Relaxed structures from a DFT study of Si on C's site in SiC (F-43m)

They can include metastable forms and reference structures, such as a clean host or a free molecule. Learned potentials proposed many of the starting structures, and made any amorphous part.

A periodic cell (C127Si129, charge +1, net moment 1 μB), relaxed in HSE06:
256
Lattice="-8.6976 8.6976 8.6976 8.6976 -8.6976 8.6976 8.6976 8.6976 -8.6976" pbc="T T T"
Si 8.661 6.56 -6.515
C 7.606 5.438 -5.434
Si 8.66 4.358 -4.312
Si 6.514 6.529 -4.344
C 3.261 3.262 -3.262
C 11.961 3.26 -3.257
C 5.435 5.435 -3.261
C 9.782 5.438 -3.258
C 7.609 7.612 -3.26
C 5.436 9.785 -3.263
C 7.597 3.257 -3.248
Si 4.348 2.176 -2.175
Si 8.697 2.174 -2.168
Si 13.052 2.169 -2.167
Si 2.176 4.349 -2.173
Si 10.872 4.348 -2.168
Si 6.514 4.351 -2.165
Si 4.347 6.521 -2.175
Si 8.692 6.529 -2.166
Si 6.521 8.7 -2.172
Si 4.346 10.875 -2.185
C 3.262 1.088 -1.088
C 7.613 1.091 -1.086
C 11.96 1.087 -1.086
C 1.095 3.263 -1.08
C 5.432 3.262 -1.084
C 9.785 3.262 -1.087
C 3.262 5.437 -1.087
C 7.609 5.435 -1.086
C 5.436 7.609 -1.088
C 3.259 9.742 -1.13
Si 1.979 10.716 -0.156
Si 0 0.006 -0.001
Si 4.354 0.007 -0.006
Si 8.711 0.014 0
Si 13.045 -0.001 0.002
Si 2.178 2.176 0.002
Si 6.524 2.176 0.001
Si 10.876 2.177 0.001
Si 0.001 4.348 0.002
Si 4.347 4.35 0.001
Si 8.698 4.348 0.002
Si 13.044 4.345 0.001
Si 2.171 6.52 -0.002
Si 6.524 6.521 0.001
Si 4.346 8.687 0.003
C 3.263 -1.083 1.085
C 7.635 -1.062 1.089
C 11.959 -1.087 1.088
C 16.295 -1.074 1.083
C 1.088 1.087 1.087
C 5.436 1.088 1.086
C 9.792 1.095 1.088
C 14.13 1.091 1.087
C -1.087 3.261 1.088
C 3.262 3.262 1.086
C 7.61 3.262 1.087
C 11.96 3.261 1.087
C 1.087 5.436 1.087
C 5.435 5.437 1.087
C 9.79 5.431 1.086
C 3.26 7.609 1.088
C 7.627 7.594 1.085
C 1.022 9.721 1.089
C 5.479 9.742 1.09
Si 3.287 11.933 1.061
C 1.054 14.166 1.073
Si 4.362 -2.151 2.168
Si 8.703 -2.171 2.173
Si 2.175 0.007 2.174
Si 6.528 0.007 2.172
Si 10.873 0.001 2.174
Si 15.211 0.009 2.176
Si 0.001 2.176 2.173
Si 4.346 2.176 2.17
Si 8.699 2.176 2.173
Si 13.045 2.176 2.175
Si 2.177 4.349 2.172
Si 6.522 4.349 2.172
Si 10.874 4.347 2.175
Si -0.004 6.517 2.174
Si 4.351 6.52 2.177
Si 8.707 6.514 2.175
Si 2.17 8.68 2.178
Si 6.557 8.663 2.185
Si -0.024 10.859 2.168
Si 4.505 10.716 2.369
Si 1.99 13.23 2.358
C 7.616 -3.258 3.265
C 3.275 -3.229 3.294
C 1.085 -1.083 3.264
C 5.439 -1.081 3.264
C 9.787 -1.088 3.26
C 14.132 -1.086 3.26
C -1.088 1.088 3.26
C 3.261 1.087 3.26
C 7.609 1.09 3.259
C 11.959 1.088 3.262
C -3.262 3.261 3.262
C 1.092 3.261 3.256
C 5.428 3.263 3.254
C 9.785 3.262 3.262
C -1.087 5.434 3.26
C 3.261 5.436 3.261
C 7.611 5.434 3.259
C 1.083 7.604 3.265
C 5.442 7.601 3.269
C 3.26 9.721 3.327
C -1.094 9.781 3.264
C 1.054 11.945 3.294
C -3.262 11.96 3.261
Si 6.525 -2.174 4.349
Si 10.871 -2.184 4.339
Si 4.349 0.006 4.348
Si 8.692 -0.005 4.34
Si 13.045 -0.001 4.346
Si -2.174 2.176 4.346
Si 2.175 2.176 4.348
Si 6.509 2.175 4.334
Si 10.869 2.173 4.345
Si 0.009 4.35 4.339
Si 4.347 4.348 4.347
Si 8.694 4.348 4.343
Si -2.17 6.529 4.34
Si 0 8.696 4.349
Si -2.181 10.871 4.349
Si 4.362 -4.355 4.372
Si 8.703 -4.349 4.352
Si 2.165 -2.138 4.385
Si -0.006 0.009 4.354
Si 2.175 6.517 4.352
Si 6.528 6.515 4.354
Si 4.355 8.653 4.394
Si 2.18 10.859 4.372
C 5.439 -3.259 5.442
C 9.787 -3.263 5.435
C 3.266 -1.074 5.449
C 7.608 -1.089 5.434
C 11.961 -1.103 5.42
C 1.088 1.088 5.436
C 5.432 1.088 5.433
C 9.777 1.081 5.426
C -1.071 3.26 5.419
C 3.261 3.261 5.436
C 7.585 3.264 5.411
C 11.958 3.263 5.434
C -3.256 5.444 5.426
C 1.089 5.434 5.435
C 5.433 5.433 5.437
C 9.781 5.44 5.43
C -1.085 7.613 5.434
C 7.612 7.608 5.438
C -3.263 9.789 5.433
C 1.084 9.781 5.442
C 5.444 9.777 5.447
C 7.635 -5.434 5.461
C 3.26 7.586 5.461
Si 8.711 -6.523 6.537
Si 6.528 -4.351 6.53
Si 4.349 -2.175 6.529
Si 8.692 -2.183 6.518
Si 2.172 0.009 6.532
Si 6.513 -0.006 6.517
Si 10.861 -0.034 6.489
Si 0.002 2.176 6.522
Si 4.347 2.175 6.522
Si 8.652 2.168 6.478
Si 2.174 4.347 6.524
Si 6.516 4.347 6.518
Si -2.14 4.36 6.489
Si 10.868 4.353 6.506
Si 0.008 6.529 6.518
Si 4.348 6.509 6.537
Si 8.697 6.523 6.521
Si -4.342 6.568 6.478
Si -2.168 8.707 6.517
Si 2.176 8.693 6.53
Si 6.529 8.691 6.533
C 9.719 3.263 7.547
C -5.438 5.501 7.547
C 7.613 -7.609 7.614
C 5.436 -5.437 7.611
C 3.261 -3.263 7.61
C 7.609 -3.264 7.613
C 1.088 -1.086 7.611
C 5.432 -1.09 7.611
C 9.777 -1.097 7.604
C -1.086 1.087 7.61
C 3.261 1.091 7.614
C 7.599 1.079 7.602
C -3.219 3.265 7.567
C 1.086 3.261 7.611
C 5.435 3.261 7.61
C -1.078 5.444 7.604
C 3.26 5.428 7.618
C 7.604 5.439 7.607
C -3.254 7.622 7.602
C 1.09 7.612 7.613
C 5.434 7.608 7.614
Si -4.193 4.544 8.541
Si 6.524 -6.522 8.699
Si 2.175 -2.175 8.699
Si 6.509 -2.188 8.698
Si 0.002 -0.001 8.699
Si 4.347 -0.001 8.698
Si 8.652 -0.045 8.691
Si -2.164 2.178 8.7
Si 2.173 2.176 8.699
Si 6.516 2.169 8.692
Si 4.347 4.345 8.7
Si 8.674 4.342 8.684
Si 0.003 4.352 8.695
Si -6.517 6.547 8.684
Si 2.175 6.522 8.699
Si 6.517 6.523 8.697
Si -2.13 6.568 8.691
C 5.428 -3.269 9.786
C 3.261 -1.087 9.784
C 7.585 -1.112 9.786
C 1.086 1.088 9.784
C 5.435 1.087 9.784
C -1.086 3.263 9.786
C 3.261 3.261 9.784
C 7.606 3.26 9.783
C 1.087 5.436 9.785
C 5.436 5.435 9.785
C -3.198 5.501 9.786
Si 6.522 -4.35 10.871
Si 4.347 -2.176 10.871
Si 2.174 0.001 10.87
Si 6.516 -0.005 10.87
Si 0.003 2.173 10.875
Si 4.347 2.177 10.868
Si 2.174 4.347 10.87
Si 6.516 4.348 10.871
Si -2.157 4.353 10.876
Si 4.347 6.522 10.871
C 3.261 -3.262 11.959
C 1.089 -1.088 11.956
C 5.433 -1.086 11.956
C -1.078 1.081 11.967
C 3.26 1.095 11.951
C -3.198 3.263 12.024
C 1.087 3.262 11.959
C 3.262 5.431 11.954
Si 4.351 -4.346 13.043
Si 2.175 -2.171 13.04
Si 4.348 0.014 13.032
Si 2.175 2.176 13.045
Si 4.347 4.348 13.045
Si 0.008 -0.005 13.052
Si -2.13 2.168 13.091
C 3.26 -1.062 14.109
C 1.09 1.09 14.135
Si 2.176 0.007 15.216
C 1.084 -1.081 16.304

A periodic cell (C127Si129), relaxed in HSE06:
256
Lattice="-8.6976 8.6976 8.6976 8.6976 -8.6976 8.6976 8.6976 8.6976 -8.6976" pbc="T T T"
Si 8.66 6.527 -6.486
C 7.588 5.435 -5.414
C 5.433 7.609 -5.434
Si 4.347 4.349 -4.348
Si 8.695 4.35 -4.345
Si 6.511 6.523 -4.337
C 3.262 3.261 -3.261
C 7.612 3.265 -3.26
C 11.959 3.262 -3.262
C 5.429 5.436 -3.254
C 9.785 5.436 -3.262
C 3.261 7.611 -3.261
C 7.608 7.609 -3.259
C 5.438 9.78 -3.264
Si 4.351 2.175 -2.176
Si 8.709 2.186 -2.174
Si 13.045 2.176 -2.174
Si 2.177 4.348 -2.171
Si 6.522 4.349 -2.173
Si 10.875 4.352 -2.175
Si 4.346 6.524 -2.171
Si 8.699 6.522 -2.174
Si 6.526 8.694 -2.173
Si 4.351 10.862 -2.176
C 3.261 1.089 -1.087
C 7.633 1.11 -1.086
C 11.959 1.087 -1.087
C 1.088 3.261 -1.087
C 5.435 3.261 -1.087
C 9.792 3.269 -1.087
C 3.261 5.436 -1.087
C 7.61 5.436 -1.087
C 1.088 7.611 -1.087
C 5.435 7.611 -1.087
C 3.261 9.783 -1.087
Si 4.351 0.01 0.002
Si 8.701 0.003 -0.001
Si 2.172 2.175 0.002
Si 6.526 2.178 -0.001
Si 10.873 2.176 0
Si 0.001 4.349 -0.001
Si 4.346 4.348 -0.003
Si 8.699 4.35 0
Si 2.177 6.524 -0.003
Si 6.522 6.523 -0.001
Si 4.351 8.697 0.002
Si 2.172 10.862 0.002
C 7.615 -1.085 1.09
C 16.298 -1.08 1.094
C 3.261 -1.029 1.145
C 1.08 1.097 1.094
C 5.438 1.092 1.09
C 9.786 1.086 1.084
C 14.131 1.089 1.085
C 3.261 3.261 1.087
C 7.608 3.264 1.084
C 11.959 3.262 1.088
C 1.094 5.436 1.08
C 5.428 5.436 1.08
C 9.785 5.436 1.088
C -1.086 7.609 1.084
C 3.262 7.611 1.087
C 7.612 7.608 1.085
C 1.084 9.78 1.09
C 5.443 9.775 1.094
C 3.261 11.901 1.145
C 1.029 14.134 1.145
Si 4.351 -2.172 2.185
Si 8.701 -2.175 2.177
Si 2.17 0.037 2.212
Si 6.522 0 2.174
Si 10.872 -0.012 2.163
Si 15.213 0.004 2.179
Si -0.005 2.182 2.179
Si 4.347 2.178 2.177
Si 8.693 2.17 2.167
Si 13.045 2.172 2.171
Si -2.172 4.35 2.171
Si 2.175 4.349 2.173
Si 6.511 4.349 2.163
Si 10.87 4.347 2.173
Si 0.012 6.523 2.163
Si 4.347 6.523 2.173
Si 8.695 6.522 2.171
Si 2.175 8.694 2.177
Si 6.527 8.69 2.179
Si 4.352 10.835 2.212
Si 0 10.873 2.174
Si -2.178 13.048 2.177
Si 2.172 13.044 2.185
C 11.96 1.065 3.239
C -1.065 5.435 3.239
C 7.588 5.437 3.239
C 3.261 -3.262 3.263
C 7.632 -3.261 3.284
C 11.959 -3.262 3.262
C 1.08 -1.08 3.271
C 5.438 -1.085 3.267
C 9.786 -1.09 3.26
C -1.09 1.089 3.264
C 3.262 1.11 3.284
C 7.608 1.085 3.26
C 1.089 3.264 3.263
C 5.433 3.264 3.26
C 9.778 3.255 3.252
C 3.261 5.436 3.262
C 1.09 7.609 3.26
C 5.434 7.608 3.263
C -1.085 9.787 3.26
C 3.26 9.763 3.284
C 1.084 11.957 3.267
Si 4.351 -4.351 4.35
Si 2.172 -2.172 4.35
Si 8.693 -0.007 4.344
Si 13.045 -0.004 4.346
Si 10.868 2.137 4.312
Si -2.175 2.175 4.349
Si 6.515 2.17 4.344
Si 0.003 4.35 4.346
Si 8.66 4.345 4.312
Si -2.138 6.527 4.312
Si 6.519 6.522 4.346
Si 0.007 8.702 4.344
Si -2.17 10.88 4.344
Si 8.709 -4.349 4.361
Si 6.526 -2.175 4.352
Si 10.873 -2.175 4.35
Si -0.005 0.004 4.356
Si 4.347 0.003 4.352
Si 2.174 2.186 4.361
Si 4.348 4.35 4.35
Si 2.174 6.522 4.35
Si 4.348 8.686 4.361
Si 2.175 10.869 4.352
C 7.612 -5.434 5.439
C 5.435 -3.262 5.436
C 9.792 -3.261 5.443
C 3.261 -1.088 5.436
C 7.608 -1.09 5.438
C 1.089 1.089 5.439
C 5.433 1.086 5.438
C 9.778 1.077 5.429
C 11.959 3.204 5.378
C -1.082 3.259 5.433
C 3.262 3.269 5.443
C 7.6 3.255 5.429
C -3.204 5.436 5.378
C 1.087 5.436 5.437
C 5.436 5.436 5.437
C 9.726 5.436 5.378
C -1.078 7.618 5.429
C 3.261 7.603 5.443
C 7.605 7.613 5.433
C -3.255 9.795 5.429
C 1.09 9.787 5.438
C 5.434 9.783 5.439
Si 10.718 4.195 6.369
Si -4.195 6.677 6.369
Si 8.695 -6.52 6.524
Si 6.522 -4.347 6.524
Si 4.346 -2.177 6.523
Si 8.699 -2.175 6.525
Si 2.175 -0.001 6.524
Si 6.511 -0.012 6.523
Si 10.87 -0.001 6.521
Si 8.66 2.137 6.519
Si 0.003 2.172 6.524
Si 4.348 2.176 6.525
Si -2.165 4.347 6.521
Si 6.522 4.347 6.521
Si 2.174 4.352 6.526
Si 0.001 6.525 6.521
Si 4.349 6.52 6.526
Si 8.687 6.525 6.521
Si -2.138 8.735 6.519
Si 2.174 8.697 6.525
Si 6.519 8.7 6.524
C 7.588 -7.588 7.61
C 5.428 -5.429 7.61
C 3.261 -3.262 7.61
C 7.61 -3.262 7.61
C 1.094 -1.094 7.61
C 5.428 -1.094 7.611
C -1.065 1.065 7.61
C 3.261 1.087 7.61
C 7.588 1.065 7.611
C -3.204 3.204 7.611
C 9.726 3.204 7.61
C 1.086 3.262 7.611
C 5.436 3.262 7.61
Si -5.436 5.436 7.61
C -1.086 5.436 7.611
C 3.261 5.436 7.611
C 7.609 5.436 7.611
C 1.087 7.61 7.61
C 5.436 7.61 7.611
C -3.204 7.669 7.61
Si 8.66 -8.661 8.702
Si 6.511 -6.511 8.698
Si 4.346 -4.346 8.698
Si 2.177 -2.177 8.698
Si 6.522 -2.176 8.697
Si 0.011 -0.012 8.698
Si 4.347 -0.001 8.697
Si 8.695 -0.004 8.697
Si -2.138 2.137 8.702
Si 2.174 2.176 8.696
Si 6.519 2.172 8.697
Si 0.001 4.347 8.7
Si 8.687 4.347 8.7
Si 4.349 4.352 8.695
Si -2.165 6.525 8.7
Si 2.174 6.52 8.695
Si 6.522 6.525 8.7
Si 4.348 8.696 8.696
Si -4.195 4.195 8.852
Si -6.678 6.677 8.852
C 7.608 -5.433 9.783
C 5.435 -3.261 9.785
C 3.262 -1.088 9.785
C 1.09 1.086 9.783
C 5.434 1.089 9.782
C -1.078 3.255 9.792
C 3.261 3.269 9.778
C 7.605 3.259 9.788
C -3.204 5.436 9.843
C 1.086 5.436 9.784
C 5.436 5.436 9.784
C 3.262 7.603 9.778
Si 4.351 -2.172 10.871
Si 2.175 0.003 10.868
Si 6.527 0.005 10.865
Si 0.007 2.17 10.877
Si 4.348 2.186 10.86
Si -2.138 4.345 10.909
Si 2.174 4.35 10.871
Si 4.348 6.522 10.871
C 5.443 -1.08 11.95
C 3.26 1.11 11.937
C 5.438 -5.439 11.954
C 3.261 -3.262 11.958
C 1.084 -1.085 11.954
C -1.085 1.085 11.961
C -3.255 3.255 11.969
C 1.09 3.264 11.961
C 5.434 3.265 11.958
Si 4.351 -4.351 13.036
Si 2.172 -2.172 13.036
Si 0 0 13.047
Si 4.352 0.037 13.009
Si 2.175 2.178 13.044
Si -2.17 2.17 13.054
C 3.261 -1.029 14.076
C 1.084 1.092 14.131
Si 2.172 0.01 15.219
C 1.029 -1.029 16.308

A periodic cell (C127Si129, charge +1, net moment 1 μB), relaxed in DD-r2SCAN (15.3% exact exchange):
256
Lattice="-8.6887 8.6887 8.6887 8.6887 -8.6887 8.6887 8.6887 8.6887 -8.6887" pbc="T T T"
Si 8.651 6.553 -6.507
C 7.598 5.433 -5.428
Si 8.651 4.353 -4.307
Si 6.507 6.522 -4.338
C 3.258 3.259 -3.258
C 11.948 3.256 -3.253
C 5.429 5.429 -3.257
C 9.772 5.433 -3.254
C 7.6 7.604 -3.256
C 5.43 9.775 -3.259
C 7.589 3.254 -3.245
Si 4.343 2.174 -2.173
Si 8.688 2.171 -2.166
Si 13.038 2.167 -2.164
Si 2.173 4.344 -2.171
Si 6.507 4.346 -2.163
Si 10.861 4.344 -2.165
Si 4.342 6.514 -2.173
Si 8.682 6.522 -2.163
Si 6.513 8.691 -2.169
Si 4.341 10.864 -2.183
C 3.259 1.087 -1.086
C 7.605 1.09 -1.085
C 11.947 1.086 -1.085
C 1.093 3.259 -1.078
C 5.427 3.258 -1.083
C 9.775 3.259 -1.086
C 3.258 5.431 -1.085
C 7.601 5.429 -1.085
C 11.946 5.429 -1.086
C 5.43 7.601 -1.086
C 3.255 9.732 -1.129
Si 1.979 10.706 -0.154
Si 0 0.006 0
Si 4.349 0.007 -0.005
Si 8.702 0.013 0.001
Si 13.032 -0.001 0.002
Si 2.175 2.174 0.002
Si 6.517 2.174 0.001
Si 10.864 2.174 0.002
Si 0.001 4.343 0.002
Si 4.342 4.345 0.002
Si 8.689 4.343 0.002
Si 13.03 4.341 0.002
Si 2.168 6.513 -0.002
Si 6.517 6.514 0.002
Si 4.341 8.677 0.003
C 3.259 -1.082 1.085
C 7.626 -1.062 1.088
C 11.946 -1.086 1.087
C 16.278 -1.073 1.082
C 1.086 1.086 1.087
C 5.43 1.087 1.085
C 9.782 1.094 1.087
C 14.115 1.089 1.086
C -1.086 3.258 1.087
C 3.258 3.259 1.086
C 7.602 3.259 1.086
C 11.947 3.258 1.087
C 1.086 5.431 1.087
C 5.429 5.431 1.086
C 9.779 5.425 1.086
C 3.256 7.601 1.088
C 7.618 7.587 1.085
C 1.021 9.712 1.087
C 5.473 9.732 1.089
Si 3.283 11.921 1.061
C 1.053 14.151 1.073
Si 8.694 -2.168 2.172
Si 13.03 -2.173 2.171
Si 4.357 -2.148 2.166
Si 2.172 0.007 2.172
Si 6.521 0.007 2.17
Si 10.862 0.001 2.172
Si 15.196 0.009 2.174
Si 0 2.174 2.171
Si 4.342 2.174 2.169
Si 8.689 2.174 2.172
Si 13.031 2.174 2.173
Si 2.174 4.345 2.17
Si 6.515 4.344 2.171
Si 10.863 4.342 2.173
Si -0.004 6.51 2.172
Si 4.346 6.513 2.176
Si 8.697 6.507 2.173
Si 2.168 8.671 2.176
Si 6.55 8.655 2.184
Si -0.024 10.848 2.166
Si 4.498 10.707 2.365
Si 1.99 13.214 2.354
C 7.608 -3.255 3.262
C 3.271 -3.226 3.291
C 1.083 -1.082 3.261
C 5.433 -1.08 3.261
C 9.777 -1.087 3.257
C 14.117 -1.085 3.257
C -1.087 1.087 3.257
C 3.257 1.086 3.258
C 7.6 1.089 3.256
C 11.947 1.087 3.259
C -3.259 3.258 3.259
C 1.09 3.258 3.254
C 5.422 3.259 3.251
C 9.774 3.258 3.259
C -1.086 5.428 3.257
C 3.257 5.431 3.258
C 7.603 5.428 3.256
C 1.082 7.596 3.262
C 5.436 7.593 3.267
C 3.257 9.712 3.323
C -1.093 9.771 3.261
C -3.259 11.947 3.258
C 1.053 11.934 3.291
Si 8.694 -4.345 4.348
Si 13.03 -4.345 4.344
Si 6.518 -2.172 4.345
Si 10.86 -2.181 4.335
Si 4.344 0.006 4.344
Si 8.683 -0.005 4.336
Si 13.031 -0.001 4.342
Si -2.172 2.174 4.342
Si 2.173 2.174 4.344
Si 6.503 2.172 4.331
Si 10.857 2.17 4.341
Si 0.009 4.345 4.335
Si 4.342 4.343 4.343
Si 8.684 4.344 4.339
Si -2.168 6.522 4.336
Si 2.172 6.51 4.348
Si 6.521 6.508 4.35
Si -0.001 8.687 4.345
Si -2.179 10.86 4.344
Si 4.357 -4.351 4.368
Si 2.163 -2.136 4.381
Si -0.006 0.009 4.35
Si 4.35 8.644 4.389
Si 2.178 10.848 4.368
C 5.433 -3.256 5.437
C 9.777 -3.26 5.43
C 3.262 -1.073 5.444
C 7.599 -1.088 5.428
C 11.948 -1.102 5.415
C 1.087 1.087 5.431
C 5.426 1.087 5.428
C 9.766 1.08 5.421
C -1.071 3.257 5.415
C 3.257 3.258 5.43
C 7.578 3.26 5.407
C 11.945 3.26 5.429
C -3.253 5.439 5.421
C 1.087 5.428 5.43
C 5.427 5.428 5.432
C 9.771 5.434 5.425
C -1.084 7.605 5.428
C 7.604 7.6 5.433
C -3.26 9.779 5.428
C 1.083 9.771 5.437
C 5.438 9.766 5.442
C 7.626 -5.429 5.455
C 3.256 7.578 5.455
Si 8.702 -6.516 6.53
Si 6.521 -4.347 6.524
Si 4.344 -2.172 6.523
Si 8.683 -2.181 6.512
Si 2.17 0.009 6.526
Si 6.506 -0.006 6.51
Si 10.849 -0.034 6.483
Si 0.002 2.174 6.516
Si 4.342 2.173 6.516
Si 8.643 2.166 6.472
Si 2.172 4.343 6.518
Si 6.509 4.342 6.512
Si 10.856 4.348 6.499
Si -2.139 4.355 6.483
Si 0.008 6.522 6.512
Si 4.343 6.503 6.53
Si 8.688 6.517 6.515
Si -4.338 6.561 6.472
Si -2.166 8.699 6.51
Si 2.174 8.683 6.524
Si 6.522 8.682 6.527
C 9.709 3.259 7.54
C -5.432 5.495 7.54
C 7.605 -7.601 7.607
C 5.43 -5.431 7.604
C 7.6 -3.261 7.605
C 1.087 -1.085 7.604
C 5.426 -1.089 7.604
C 9.766 -1.096 7.597
C -1.085 1.086 7.603
C 3.258 1.089 7.606
C 7.59 1.078 7.595
C -3.216 3.261 7.56
C 1.085 3.258 7.603
C 5.429 3.257 7.602
C -1.077 5.439 7.597
C 3.257 5.423 7.61
C 7.596 5.433 7.599
C -3.251 7.614 7.595
C 1.088 7.604 7.605
C 5.429 7.6 7.607
Si -4.19 4.537 8.535
Si 6.517 -6.516 8.691
Si 2.173 -2.173 8.691
Si 6.503 -2.186 8.689
Si 0.002 -0.001 8.691
Si 4.342 -0.001 8.69
Si 8.643 -0.044 8.682
Si -2.161 2.175 8.692
Si 2.171 2.174 8.69
Si 6.508 2.167 8.683
Si 0.003 4.347 8.687
Si 4.342 4.341 8.691
Si 8.664 4.338 8.676
Si -6.511 6.54 8.676
Si 2.172 6.515 8.691
Si 6.51 6.516 8.688
Si -2.128 6.561 8.682
C 5.422 -3.266 9.776
C 3.257 -1.086 9.775
C 7.578 -1.11 9.777
C 1.085 1.087 9.775
C 5.429 1.086 9.774
C -1.085 3.26 9.777
C 3.257 3.258 9.774
C 7.597 3.256 9.773
C 1.085 5.43 9.775
C 5.43 5.429 9.776
C -3.196 5.495 9.776
Si 6.515 -4.346 10.861
Si 4.342 -2.173 10.86
Si 2.172 0.001 10.859
Si 6.509 -0.005 10.859
Si 0.003 2.17 10.864
Si 4.342 2.174 10.857
Si -2.155 4.348 10.865
Si 2.171 4.342 10.859
Si 6.509 4.344 10.861
C 3.257 -3.259 11.947
C 1.087 -1.087 11.945
C 5.427 -1.084 11.944
C 3.257 1.094 11.94
C 1.085 3.258 11.947
C 3.258 5.425 11.942
C -1.077 1.08 11.955
C -3.196 3.259 12.012
Si 4.346 -4.341 13.03
Si 2.172 -2.168 13.027
Si 0.008 -0.005 13.039
Si 4.343 0.013 13.02
Si 2.172 2.174 13.032
Si -2.128 2.166 13.078
C 3.256 -1.062 14.095
C 1.088 1.089 14.121
Si 2.174 0.007 15.2
C 1.083 -1.08 16.288
